Relaxed structures from a DFT study of the aqueous equilibrium [Al(C2O4)(H2O)4]⁺ ⇌ [Al(C2O4)(OH)(H2O)3] + H⁺; ligand, in any protonation state: oxalate

They can include metastable forms and fragments. Learned potentials proposed many of the starting structures.

A dissolved species (1 Al, 2 C, 8 H and 8 O atoms, charge +1, singlet), relaxed in B3LYP-D4 in a continuum of water:
19
pbc="F F F"
Al 0.003 -0.123 -0.254
O -0.04 2.572 2.526
C 0.046 1.588 1.806
O -0.259 1.535 0.547
C 0.558 0.213 2.348
O 0.578 -0.697 1.428
O 0.887 0.067 3.517
O -1.85 -0.627 0.061
O 1.794 0.377 -0.796
O -0.597 0.447 -1.985
O 0.34 -1.86 -0.964
H -2.068 -1.566 0.186
H 2.216 -0.036 -1.569
H -0.099 1.113 -2.489
H -0.109 -2.172 -1.768
H 0.459 -2.624 -0.373
H -2.357 -0.126 0.723
H 2.042 1.317 -0.797
H -1.544 0.602 -2.146

A dissolved species (1 Al, 2 C, 8 H and 8 O atoms, charge +1, singlet), relaxed in B3LYP-D4 in a continuum of water:
19
pbc="F F F"
Al 0.203 -0.054 -0.022
O -1.204 -0.187 -1.247
C -2.376 0.053 -0.757
O -3.436 0.024 -1.368
C -2.317 0.402 0.766
O -1.106 0.374 1.227
O -3.325 0.664 1.406
O 0.482 1.826 -0.418
O 1.631 0.089 1.252
O 1.417 -0.527 -1.413
O 0.085 -1.931 0.444
H 1.307 2.134 -0.83
H 0.216 2.495 0.235
H 2.093 -0.689 1.607
H 2.257 0.833 1.245
H 2.372 -0.356 -1.338
H 1.167 -0.423 -2.347
H 0.817 -2.54 0.248
H -0.282 -2.186 1.308

A dissolved species (1 Al, 2 C, 8 H and 8 O atoms, charge +1, singlet), relaxed in B3LYP-D4 in a continuum of water:
19
pbc="F F F"
Al 0.203 -0.015 -0.032
O -1.224 -0.207 -1.225
C -2.394 -0.019 -0.708
O -3.466 -0.097 -1.293
C -2.315 0.335 0.814
O -1.094 0.365 1.246
O -3.319 0.552 1.478
O 0.4 1.872 -0.431
O 1.653 0.181 1.21
O 1.4 -0.421 -1.443
O 0.157 -1.895 0.451
H 0.151 2.531 0.239
H 1.197 2.203 -0.88
H 2.144 -0.584 1.556
H 2.262 0.938 1.179
H 2.366 -0.481 -1.368
H 1.134 -0.622 -2.355
H 0.895 -2.485 0.222
H -0.152 -2.148 1.338

A dissolved species (1 Al, 2 C, 8 H and 8 O atoms, charge +1, singlet), relaxed in B3LYP-D4 in a continuum of water:
19
pbc="F F F"
Al 0.207 0.008 -0.039
O -1.221 -0.181 -1.231
C -2.39 0.004 -0.713
O -3.462 -0.073 -1.297
C -2.31 0.355 0.81
O -1.088 0.383 1.24
O -3.313 0.569 1.475
O 0.408 1.892 -0.445
O 1.657 0.207 1.204
O 1.414 -0.375 -1.465
O 0.168 -1.874 0.433
H 0.16 2.554 0.223
H 1.205 2.22 -0.896
H 2.143 -0.558 1.556
H 2.271 0.96 1.167
H 2.323 -0.677 -1.293
H 1.1 -0.819 -2.271
H 0.921 -2.459 0.244
H -0.192 -2.136 1.298

A dissolved species with 12 outer waters (1 Al, 2 C, 32 H and 20 O atoms, charge +1, singlet), relaxed in B3LYP-D4 in a continuum of water:
55
pbc="F F F"
Al -0.355 -0.074 -0.064
O -2.045 -0.368 -0.867
C -3.071 -0.202 -0.122
O -4.245 -0.292 -0.483
C -2.681 0.139 1.348
O -1.407 0.288 1.484
O -3.517 0.227 2.243
O -0.417 1.79 -0.535
O 1.274 0.275 0.834
O 0.431 -0.504 -1.698
O -0.271 -1.927 0.517
H -0.338 2.442 0.22
H 0.215 2.097 -1.243
H 1.639 -0.353 1.516
H 2.028 0.68 0.319
H 1.372 -0.842 -1.814
H -0.124 -0.678 -2.507
H 0.587 -2.394 0.342
H -0.453 -2.074 1.485
O -0.201 3.504 1.502
H 0.629 4.004 1.45
H -0.115 2.943 2.308
O 1.348 2.529 -2.405
H 1.061 2.109 -3.262
H 1.413 3.48 -2.581
O 2.912 -1.305 -1.778
H 3.253 -0.463 -1.409
H 2.839 -1.918 -1.011
O 2.081 -1.489 2.667
H 2.641 -1.237 3.416
H 1.214 -1.783 3.04
O -0.209 1.621 3.554
H -0.615 1.056 2.857
H 0.678 1.252 3.684
O -3.817 -0.688 -3.344
H -4.026 -0.536 -2.396
H -4.312 -0.007 -3.824
O 3.146 1.286 -0.758
H 3.849 1.875 -0.446
H 2.605 1.807 -1.402
O 2.243 -2.943 0.349
H 2.421 -2.566 1.241
H 2.448 -3.889 0.407
O -1.111 -0.782 -3.859
H -1 -1.584 -4.391
H -2.083 -0.718 -3.667
O -2.06 -0.513 4.567
H -1.439 0.235 4.643
H -2.671 -0.222 3.856
O -0.484 -2.271 3.188
H -1.076 -1.665 3.71
H -0.651 -3.165 3.522
O 0.523 1.309 -4.667
H 0.072 1.897 -5.292
H -0.134 0.609 -4.447

A dissolved species (1 Al, 2 C, 7 H and 8 O atoms, singlet), relaxed in B3LYP-D4 in a continuum of water:
18
pbc="F F F"
Al -0.1 0.156 0.457
O 0.768 -1.535 0.45
C 1.141 -1.965 -0.705
O 1.712 -3.026 -0.938
C 0.783 -0.965 -1.852
O 0.189 0.092 -1.412
O 1.058 -1.206 -3.022
O -0.926 1.912 0.156
O -1.856 -0.725 0.119
O 1.665 1.075 0.604
O -0.409 0.297 2.195
H -2.269 -0.635 -0.756
H -0.124 -0.449 2.739
H -1.253 2.127 -0.734
H 1.753 1.717 1.328
H 2.033 1.499 -0.189
H -1.611 2.197 0.784
H -2.554 -0.566 0.776

A dissolved species (1 Al, 2 C, 5 H and 7 O atoms, singlet), relaxed in B3LYP-D4 in a continuum of water:
15
pbc="F F F"
Al 0.451 -0.145 0.301
O 0.379 1.283 -0.927
C -0.449 1.12 -1.906
O -0.66 1.904 -2.821
C -1.197 -0.248 -1.809
O -0.825 -0.931 -0.766
O -2.024 -0.598 -2.634
O 0.185 -1.534 1.626
O -0.222 1.021 1.605
O 2.15 -0.506 0.261
H 0.816 -2.275 1.634
H -0.7 -1.912 1.767
H -0.266 0.834 2.558
H -0.33 1.976 1.46
H 2.691 0.01 -0.351

A dissolved species (1 Al, 2 C, 7 H and 8 O atoms, singlet), relaxed in B3LYP-D4 in a continuum of water:
18
pbc="F F F"
Al 0.35 -0.263 -0.2
O -0.765 0.131 -1.684
C -1.764 0.906 -1.441
O -2.6 1.294 -2.251
C -1.828 1.337 0.06
O -0.863 0.833 0.754
O -2.714 2.072 0.48
O 1.415 1.388 -0.524
O 1.312 -0.463 1.516
O -0.809 -1.807 0.291
O 1.459 -1.281 -1.13
H 2.362 1.268 -0.707
H 1.343 2.124 0.106
H 1.708 -1.328 1.717
H 0.858 -0.173 2.325
H -1.332 -1.76 1.109
H -0.395 -2.686 0.273
H 2.264 -1.59 -0.695

A dissolved species (1 Al, 2 C, 5 H and 7 O atoms, singlet), relaxed in B3LYP-D4 in a continuum of water:
15
pbc="F F F"
Al -0.447 0.101 -0.291
O 0.011 -0.228 1.458
C 1.133 0.291 1.864
O 1.609 0.18 2.981
C 1.839 1.106 0.733
O 1.16 1.084 -0.366
O 2.905 1.676 0.922
O -1.882 -1.182 -0.081
O 0.296 -1.113 -1.516
O -1.558 1.292 -0.897
H -1.965 -1.705 0.735
H 1.075 -0.899 -2.056
H -1.18 2.139 -1.167
H -0.217 -1.809 -1.962
H -2.78 -0.933 -0.36

A dissolved species with 12 outer waters (1 Al, 2 C, 31 H and 20 O atoms, singlet), relaxed in B3LYP-D4 in a continuum of water:
54
pbc="F F F"
Al 0.056 0.777 0.85
O 1.39 -0.593 1.192
C 2.028 -1.024 0.17
O 2.864 -1.931 0.158
C 1.634 -0.28 -1.138
O 0.692 0.574 -0.951
O 2.181 -0.532 -2.208
O -1.196 2.131 0.265
O -1.242 -0.617 0.468
O 1.41 2.158 1.054
O -0.442 0.912 2.597
H -1.454 -0.781 -0.491
H -0.465 0.083 3.094
H -1.68 2.001 -0.603
H 1.442 2.568 1.954
H 1.414 2.897 0.377
H -1.879 2.339 0.946
H -2.124 -0.542 0.932
O 3.178 -3.688 -1.986
H 3.09 -3.025 -1.264
H 3.528 -4.482 -1.554
O 0.659 -2.218 3.344
H 0.91 -1.648 2.585
H -0.156 -2.658 3.058
O -1.931 -0.924 -2.115
H -1.209 -1.16 -2.767
H -2.653 -1.549 -2.278
O 0.043 -1.504 -3.837
H 0.28 -2.45 -3.671
H 0.8 -1.011 -3.465
O 0.22 2.57 -2.802
H -0.756 2.554 -2.754
H 0.46 1.784 -2.264
O 0.796 -4.09 -3.284
H 0.182 -4.503 -2.659
H 1.641 -3.981 -2.777
O -3.609 -0.358 1.699
H -3.536 0.569 2.022
H -4.34 -0.352 1.062
O 1.132 2.775 3.681
H 0.617 3.572 3.876
H 0.459 2.073 3.462
O -2.769 2.132 2.487
H -2.978 2.805 3.151
H -1.905 1.704 2.757
O 2.948 -3.666 2.412
H 2.997 -3.084 1.624
H 2.162 -3.319 2.881
O -2.399 1.752 -2.063
H -3.34 1.976 -2.119
H -2.339 0.769 -2.17
O 1.407 4.053 -0.816
H 0.923 3.635 -1.572
H 0.859 4.807 -0.549
